Relaxed structures from a DFT study of Te on As's site at the As core of the 90° Shockley partial in GaAs (F-43m)

They can include metastable forms and reference structures, such as a clean host or a free molecule. Learned potentials proposed many of the starting structures, and made any amorphous part.

The defect in the dipole's cell (As287Ga288Te, charge -1), relaxed in r2SCAN:
576
Lattice="19.6274 -19.6999 0.0151 21.968 19.6999 -0.0305 0 0 16.0337" pbc="T T T"
As 20.438 -16.832 0.028
Ga 22.728 -16.002 0.022
Ga 15.975 -15.942 0.038
As 15.688 -13.511 0.026
As 22.622 -13.547 0.014
Ga 18.017 -12.697 0.024
As 10.978 -10.252 0.031
As 17.972 -10.241 0.014
Ga 13.311 -9.417 0.007
Ga 20.294 -9.431 0.009
As 20.321 -6.974 0.005
Ga 29.464 -6.25 0.002
Ga 22.639 -6.153 -0.003
Ga 8.594 -6.114 0.024
Ga 15.701 -6.139 0.003
As 8.506 -3.659 0.025
As 36.188 -3.738 0.032
Ga 3.815 -2.869 0.025
Ga 18.189 -2.867 -0.003
As 38.218 -0.461 0.008
As 18.532 -0.423 -0.004
Ga 1.129 0.409 0.038
Te 35.412 2.814 0.026
As 21.142 2.87 -0.011
Ga 16.643 3.756 -0.005
As 30.588 6.109 0.022
As 16.711 6.19 -0.001
As 23.583 6.159 -0.008
Ga 19.003 6.998 -0.008
Ga 25.913 6.972 -0.004
Ga 32.919 6.956 0.017
As 19.021 9.444 -0.001
As 25.947 9.434 -0.002
Ga 14.427 10.222 0.014
Ga 21.319 10.265 -0.007
Ga 28.271 10.26 0.011
As 21.28 12.718 -0.005
As 28.247 12.724 0
Ga 16.663 13.515 0.005
Ga 23.582 13.54 -0.006
As 23.48 15.994 -0.009
Ga 18.839 16.778 0.001
Ga 31.738 -3.001 0.105
As 3.467 -0.418 0.089
Ga 35.838 0.087 0.091
Ga 7.917 0.397 0.064
Ga 30.576 3.626 0.058
As 14.391 12.658 0.05
Ga 13.888 0.622 0.269
As 32.215 -0.684 0.427
Ga 11.647 0.612 1.306
Ga 12.177 -6.049 1.948
As 12.241 -3.568 1.856
As 28.734 -0.485 1.937
Ga 24.324 0.418 1.926
As 10.974 2.933 1.897
Ga 8.708 7.013 1.944
Ga 19.308 -15.99 2.044
As 19.176 -13.535 2.026
As 26.05 -13.507 1.99
Ga 14.473 -12.748 2.048
Ga 21.481 -12.717 2.017
As 14.465 -10.264 2.018
As 21.438 -10.262 2.011
As 28.308 -10.258 1.982
Ga 30.619 -9.499 1.993
Ga 9.811 -9.385 2.037
Ga 16.801 -9.432 2.023
Ga 23.74 -9.437 2.006
As 30.607 -7.077 1.991
As 16.837 -6.964 2.022
As 23.759 -6.986 2.002
As 9.827 -6.894 2.023
Ga 19.175 -6.152 2.012
Ga 26.064 -6.181 1.992
As 5.029 -3.67 2.037
As 19.301 -3.692 2.014
As 26.147 -3.728 1.988
Ga 21.639 -2.859 1.995
Ga 28.45 -2.942 1.982
Ga 14.683 -2.807 1.979
As 21.964 -0.411 1.98
Ga 17.498 0.413 2.025
Ga 39.313 0.399 2.016
As 4.245 2.87 2.011
As 17.717 2.87 1.998
As 24.636 2.867 1.979
Ga 20.02 3.701 1.996
Ga 27.011 3.66 1.985
Ga 6.498 3.753 1.966
Ga 13.215 3.824 1.966
As 27.086 6.134 1.995
As 34.09 6.091 2.029
As 13.273 6.242 1.995
As 20.127 6.157 1.996
Ga 29.432 6.943 2.041
Ga 15.575 6.994 2.002
Ga 22.436 6.987 1.996
As 15.579 9.429 2.013
As 22.471 9.444 1.999
As 29.46 9.432 2.016
Ga 17.866 10.255 2.002
Ga 24.785 10.271 2.001
As 17.825 12.702 2.003
As 24.761 12.731 2.002
Ga 20.115 13.521 2.003
Ga 27.078 13.569 2.007
As 20.012 15.969 2.001
Ga 22.29 16.808 1.994
As 21.998 19.268 2.001
As 17.008 -16.835 2.066
Ga 32.88 -6.236 2.082
As 32.845 -3.811 2.13
Ga 35.086 -2.86 2.058
Ga 7.348 -2.791 2.072
As 34.628 -0.466 2.1
As 15.21 -0.399 2.057
Ga 4.662 0.422 2.078
As 31.668 2.732 2.105
As 7.044 -0.338 2.21
Ga 34.042 3.604 2.226
Ga 31.041 0.303 2.275
As 11.757 -0.361 3.634
Ga 11.192 -2.748 3.916
Ga 27.633 0.386 3.902
Ga 35.969 0.364 3.913
Ga 9.863 3.804 3.927
As 9.851 6.235 3.939
As 20.454 -16.828 4.046
Ga 22.742 -15.996 4.036
As 15.694 -13.529 4.039
As 22.625 -13.545 4.022
Ga 18.014 -12.709 4.029
Ga 24.915 -12.721 4.01
As 17.975 -10.253 4.021
As 24.868 -10.276 4.006
As 10.975 -10.249 4.039
Ga 27.164 -9.476 3.991
Ga 13.302 -9.385 4.015
Ga 20.294 -9.437 4.015
As 20.324 -6.981 4.011
As 27.158 -7.044 3.994
As 13.322 -6.897 3.988
Ga 29.467 -6.323 3.99
Ga 22.637 -6.154 4.004
Ga 15.678 -6.107 4.024
Ga 8.671 -5.998 4.033
As 29.466 -3.912 3.97
As 22.751 -3.7 3.998
As 36.242 -3.749 4.023
As 15.774 -3.641 4.03
As 8.701 -3.492 4.038
Ga 3.789 -2.88 4.031
Ga 25.066 -2.881 3.99
Ga 18.156 -2.847 4.014
As 3.464 -0.423 4.033
As 25.331 -0.428 3.973
Ga 1.149 0.415 4.023
Ga 14.055 0.398 4.045
Ga 20.861 0.422 4.014
As 28.136 2.816 4.014
As 14.287 2.871 3.953
As 21.152 2.873 3.996
As 7.58 2.998 3.996
Ga 16.581 3.687 3.995
Ga 23.486 3.702 3.986
Ga 37.755 3.718 4.018
As 16.682 6.142 4.003
As 23.594 6.164 3.994
Ga 12.142 7.023 3.997
Ga 18.98 6.968 3.999
Ga 25.924 6.987 3.995
Ga 32.926 6.963 4.034
As 12.133 9.448 3.999
As 19.008 9.421 4.001
As 25.968 9.457 4
Ga 14.437 10.221 4.02
Ga 21.307 10.251 4.004
Ga 28.298 10.303 4.011
As 14.418 12.65 4.042
As 21.272 12.704 4.007
As 28.305 12.787 4.005
Ga 16.689 13.509 4.016
Ga 23.572 13.531 4.004
As 23.462 15.984 4.003
Ga 18.875 16.808 4.013
As 18.514 -0.405 4.07
As 38.291 -0.432 4.05
As 35.459 2.823 4.073
Ga 30.558 3.582 4.111
As 30.593 6.083 4.064
Ga 31.692 -3.041 4.153
Ga 8.079 0.61 4.296
As 31.213 -0.637 4.641
Ga 10.316 0.602 5.331
As 28.9 -0.611 5.732
As 34.882 -0.456 5.934
As 10.947 2.925 5.907
Ga 19.284 -15.991 6.047
As 19.172 -13.535 6.036
As 26.05 -13.503 6.028
Ga 14.505 -12.696 6.036
Ga 21.479 -12.719 6.029
As 21.436 -10.263 6.021
As 28.313 -10.257 5.995
As 14.484 -10.23 6.016
Ga 30.615 -9.473 6.018
Ga 9.81 -9.383 6.039
Ga 16.816 -9.421 6.022
Ga 23.738 -9.439 6.008
As 16.851 -6.962 6.013
As 23.758 -6.99 6.008
As 30.61 -7.045 6.017
As 9.825 -6.895 6.036
Ga 19.184 -6.151 6.013
Ga 26.065 -6.196 5.999
Ga 12.172 -6.049 6.012
As 5.003 -3.699 6.027
As 19.308 -3.696 6.006
As 26.138 -3.75 5.995
As 12.228 -3.563 6.009
Ga 28.442 -3.007 5.952
Ga 21.642 -2.865 6.002
Ga 35.101 -2.921 6.014
Ga 7.308 -2.81 6.023
As 21.966 -0.417 6.01
Ga 24.28 0.436 5.985
Ga 39.379 0.428 6.032
As 4.242 2.876 6.029
As 17.694 2.867 6.005
As 24.613 2.881 5.998
Ga 13.236 3.717 5.967
Ga 20.011 3.69 5.997
Ga 26.971 3.697 5.988
Ga 6.506 3.756 6.026
As 13.261 6.165 5.984
As 20.121 6.15 6.003
As 27.073 6.16 6.006
As 34.153 6.159 6.026
Ga 8.715 7.006 5.961
Ga 15.556 6.968 6.006
Ga 22.433 6.976 5.999
Ga 29.418 6.969 6.036
As 15.574 9.41 6.019
As 22.468 9.433 6.006
As 29.454 9.449 6.02
Ga 17.868 10.231 6.007
Ga 24.782 10.256 6.005
As 17.839 12.675 6.008
As 24.752 12.715 6.006
Ga 20.122 13.523 6.015
Ga 27.065 13.548 6.003
As 20.025 15.976 6.017
Ga 22.305 16.819 6.018
As 22.07 19.284 6.035
As 16.979 -16.823 6.051
Ga 32.907 -6.269 6.063
As 32.88 -3.838 6.111
Ga 14.638 -2.778 6.057
As 6.761 -0.4 6.103
Ga 4.482 0.413 6.073
Ga 17.32 0.422 6.068
As 31.923 2.808 6.115
Ga 34.25 3.693 6.058
As 14.928 -0.329 6.197
Ga 32.62 0.417 6.341
As 10.206 -0.386 7.64
Ga 27.874 0.407 7.84
Ga 10.816 -2.773 7.918
As 25.479 -0.42 7.918
Ga 35.939 0.373 7.935
Ga 9.879 3.772 7.927
Ga 22.733 -15.994 8.044
As 15.682 -13.53 8.041
As 22.632 -13.537 8.032
Ga 18.003 -12.707 8.039
Ga 24.913 -12.676 8.019
As 10.976 -10.244 8.045
As 17.97 -10.248 8.031
As 24.882 -10.234 8.014
Ga 13.309 -9.411 8.021
Ga 20.291 -9.432 8.025
Ga 27.187 -9.434 7.998
As 20.322 -6.974 8.021
As 27.204 -6.988 8.004
As 13.352 -6.939 7.996
Ga 22.64 -6.152 8.012
Ga 29.51 -6.197 8.015
Ga 8.592 -6.109 8.04
Ga 15.7 -6.137 8.02
As 36.232 -3.787 8.01
As 8.505 -3.655 8.042
As 15.826 -3.682 8.012
As 22.758 -3.693 8.007
As 29.566 -3.742 7.997
Ga 18.184 -2.866 8.014
Ga 25.079 -2.863 7.989
As 18.526 -0.422 8.014
As 38.25 -0.434 8.013
Ga 20.845 0.424 7.996
As 35.453 2.821 8.039
As 7.638 2.879 8.005
As 21.136 2.873 8.006
As 28.182 2.85 7.96
As 14.363 3.001 8.004
Ga 23.468 3.707 8
Ga 37.761 3.711 8.028
Ga 16.643 3.756 8.01
As 30.599 6.102 8.03
As 9.845 6.206 7.959
As 16.711 6.19 8.012
As 23.579 6.162 8.009
Ga 12.143 6.984 7.986
Ga 19.004 6.996 8.01
Ga 25.909 6.975 8.012
Ga 32.931 6.966 8.021
As 12.136 9.413 7.992
As 19.022 9.442 8.016
As 25.945 9.437 8.015
Ga 14.432 10.211 8.025
Ga 21.32 10.262 8.013
Ga 28.269 10.264 8.024
As 21.284 12.714 8.02
As 28.246 12.727 8.015
Ga 16.689 13.473 8.007
Ga 23.586 13.539 8.017
As 23.485 15.992 8.021
Ga 18.856 16.798 8.016
As 20.445 -16.825 8.054
Ga 3.82 -2.87 8.051
As 3.491 -0.416 8.13
Ga 1.166 0.419 8.096
Ga 7.917 0.398 8.083
Ga 30.591 3.61 8.059
As 14.406 12.646 8.057
Ga 31.882 -3.016 8.171
Ga 13.889 0.621 8.286
As 32.447 -0.625 8.644
Ga 11.648 0.611 9.323
As 34.698 -0.61 9.801
As 12.241 -3.565 9.873
As 28.755 -0.471 9.905
Ga 24.319 0.423 9.937
As 10.975 2.931 9.913
As 19.174 -13.533 10.039
As 26.051 -13.506 10.007
Ga 14.464 -12.741 10.038
Ga 21.48 -12.714 10.033
As 14.464 -10.259 10.032
As 21.44 -10.26 10.026
As 28.308 -10.259 9.999
Ga 30.617 -9.507 10.006
Ga 9.809 -9.376 10.046
Ga 16.799 -9.431 10.036
Ga 23.743 -9.432 10.021
As 30.604 -7.083 10.006
As 16.837 -6.964 10.038
As 23.767 -6.981 10.015
As 9.826 -6.888 10.038
Ga 19.174 -6.151 10.026
Ga 26.073 -6.172 10.004
Ga 12.176 -6.046 9.965
As 19.299 -3.691 10.028
As 26.161 -3.717 9.993
Ga 35.104 -3.029 10.026
Ga 21.636 -2.858 10.007
Ga 28.467 -2.93 9.994
Ga 14.683 -2.806 9.997
As 21.962 -0.41 9.994
Ga 17.498 0.415 10.045
Ga 39.28 0.422 10.035
As 4.252 2.87 10.03
As 17.716 2.872 10.016
As 24.631 2.87 9.991
Ga 34.138 3.568 10.008
Ga 20.018 3.703 10.016
Ga 27.005 3.661 9.992
Ga 6.503 3.754 9.984
Ga 13.216 3.821 9.983
As 27.085 6.135 10.006
As 34.095 6.076 10.016
As 13.274 6.239 10.011
As 20.125 6.159 10.016
Ga 29.43 6.949 10.037
Ga 8.709 7.012 9.96
Ga 15.577 6.988 10.018
Ga 22.435 6.986 10.016
As 15.581 9.422 10.029
As 22.472 9.442 10.02
As 29.459 9.436 10.025
Ga 17.869 10.247 10.023
Ga 24.786 10.269 10.02
As 17.827 12.694 10.028
As 24.763 12.729 10.023
Ga 20.114 13.523 10.022
Ga 27.08 13.567 10.026
As 20.004 15.976 10.023
Ga 22.285 16.813 10.019
As 21.972 19.271 10.033
As 16.986 -16.821 10.054
Ga 19.291 -15.986 10.053
Ga 32.893 -6.309 10.103
As 5.033 -3.673 10.06
Ga 7.351 -2.792 10.093
As 15.21 -0.398 10.076
Ga 4.677 0.423 10.111
As 31.693 2.764 10.11
As 32.856 -3.885 10.196
As 7.054 -0.338 10.235
Ga 31.022 0.369 10.34
As 11.758 -0.36 11.652
Ga 11.194 -2.748 11.935
Ga 27.654 0.377 11.905
Ga 9.864 3.801 11.944
As 20.456 -16.829 12.047
Ga 22.745 -15.996 12.049
As 15.677 -13.541 12.037
As 22.622 -13.546 12.037
Ga 18.004 -12.718 12.04
Ga 24.913 -12.723 12.026
As 17.969 -10.259 12.035
As 24.865 -10.278 12.022
As 10.974 -10.244 12.042
Ga 27.16 -9.479 12.008
Ga 13.302 -9.384 12.027
Ga 20.29 -9.441 12.029
As 20.322 -6.984 12.024
As 27.153 -7.048 12.009
As 13.322 -6.896 12.005
Ga 29.462 -6.334 12.008
Ga 22.636 -6.155 12.016
Ga 15.679 -6.106 12.04
As 29.451 -3.922 11.983
As 22.75 -3.7 12.007
As 15.776 -3.641 12.047
Ga 25.064 -2.878 11.993
Ga 18.158 -2.847 12.031
As 25.342 -0.426 11.974
As 38.074 -0.434 11.973
Ga 1.13 0.412 12.044
Ga 20.866 0.421 12.032
Ga 35.677 0.381 11.989
As 28.132 2.816 12.018
As 35.411 2.845 11.994
As 14.288 2.872 11.971
As 21.154 2.872 12.013
As 7.582 2.996 12.013
Ga 16.582 3.688 12.014
Ga 23.488 3.699 12.004
Ga 37.747 3.704 12.007
As 16.681 6.143 12.022
As 9.85 6.23 11.955
As 23.596 6.161 12.012
Ga 12.14 7.017 12.013
Ga 18.979 6.97 12.021
Ga 25.926 6.983 12.011
Ga 32.921 6.969 12.009
As 12.129 9.44 12.014
As 19.006 9.423 12.026
As 25.97 9.454 12.017
Ga 14.439 10.196 12.041
Ga 21.306 10.25 12.023
Ga 28.299 10.3 12.025
As 21.269 12.704 12.025
As 28.308 12.784 12.022
Ga 16.678 13.493 12.039
Ga 23.57 13.53 12.023
As 23.459 15.984 12.022
Ga 18.836 16.808 12.02
Ga 8.673 -6 12.052
As 36.213 -3.758 12.067
As 8.704 -3.494 12.058
Ga 3.788 -2.88 12.05
As 3.452 -0.424 12.053
As 18.518 -0.404 12.088
Ga 14.056 0.398 12.063
Ga 30.535 3.618 12.09
As 30.584 6.106 12.066
As 14.416 12.619 12.075
Ga 31.672 -3.055 12.185
Ga 8.086 0.609 12.318
As 31.142 -0.649 12.599
Ga 10.321 0.603 13.352
As 28.869 -0.639 13.757
As 10.948 2.926 13.926
Ga 34.104 3.755 13.888
As 16.987 -16.838 14.027
Ga 19.298 -16 14.046
As 19.163 -13.543 14.049
As 26.046 -13.508 14.044
Ga 14.512 -12.703 14.036
Ga 21.473 -12.725 14.043
As 21.429 -10.27 14.036
As 28.305 -10.268 14.011
As 14.482 -10.234 14.031
Ga 30.607 -9.488 14.033
Ga 16.815 -9.423 14.036
Ga 23.731 -9.447 14.024
As 30.59 -7.067 14.037
As 16.851 -6.964 14.029
As 23.746 -6.998 14.022
Ga 19.185 -6.152 14.028
Ga 26.052 -6.207 14.015
Ga 12.174 -6.051 14.03
As 26.108 -3.761 14.004
As 5.005 -3.702 14.043
As 19.312 -3.697 14.021
As 12.229 -3.565 14.027
Ga 28.41 -3.039 13.972
Ga 21.648 -2.865 14.017
Ga 7.31 -2.812 14.039
As 34.697 -0.472 14.024
As 21.98 -0.419 14.025
Ga 24.301 0.428 14.003
Ga 39.233 0.393 13.999
As 4.241 2.873 14.042
As 17.696 2.867 14.024
As 24.62 2.876 14.015
Ga 13.237 3.718 13.985
Ga 20.014 3.689 14.015
Ga 26.978 3.689 14.006
Ga 6.505 3.753 14.042
As 20.122 6.149 14.021
As 13.26 6.166 14.003
As 27.075 6.154 14.022
As 34.137 6.195 14.023
Ga 8.711 6.998 13.976
Ga 15.556 6.967 14.028
Ga 22.435 6.974 14.017
As 15.572 9.407 14.046
As 22.469 9.432 14.023
As 29.454 9.45 14.038
Ga 17.861 10.242 14.031
Ga 24.783 10.254 14.022
As 17.822 12.69 14.042
As 24.753 12.712 14.022
Ga 20.108 13.527 14.026
Ga 27.067 13.544 14.02
As 20.003 15.981 14.024
Ga 22.285 16.819 14.025
As 21.973 19.28 14.015
Ga 9.813 -9.392 14.054
As 9.828 -6.901 14.053
Ga 32.884 -6.291 14.082
As 32.826 -3.873 14.139
Ga 35.031 -2.931 14.054
Ga 14.64 -2.779 14.074
As 6.762 -0.403 14.118
Ga 4.484 0.411 14.084
Ga 17.323 0.422 14.085
As 31.838 2.83 14.099
Ga 29.415 6.973 14.051
As 14.93 -0.329 14.214
Ga 32.369 0.42 14.369
As 10.206 -0.388 15.658
Ga 10.816 -2.775 15.935
As 25.491 -0.427 15.946
Ga 27.894 0.392 15.883
Ga 9.878 3.773 15.944
Ga 24.904 -12.69 16.035
As 24.865 -10.252 16.031
Ga 27.167 -9.461 16.015
As 27.166 -7.025 16.022
As 13.353 -6.944 16.013
As 29.477 -3.824 16.011
As 15.829 -3.683 16.029
As 22.757 -3.694 16.026
Ga 25.078 -2.868 16.013
Ga 20.853 0.421 16.011
As 28.181 2.843 15.986
As 7.636 2.878 16.022
As 14.363 3.003 16.022
Ga 23.475 3.702 16.019
As 9.844 6.206 15.976
Ga 12.141 6.986 16.004
As 12.133 9.414 16.011
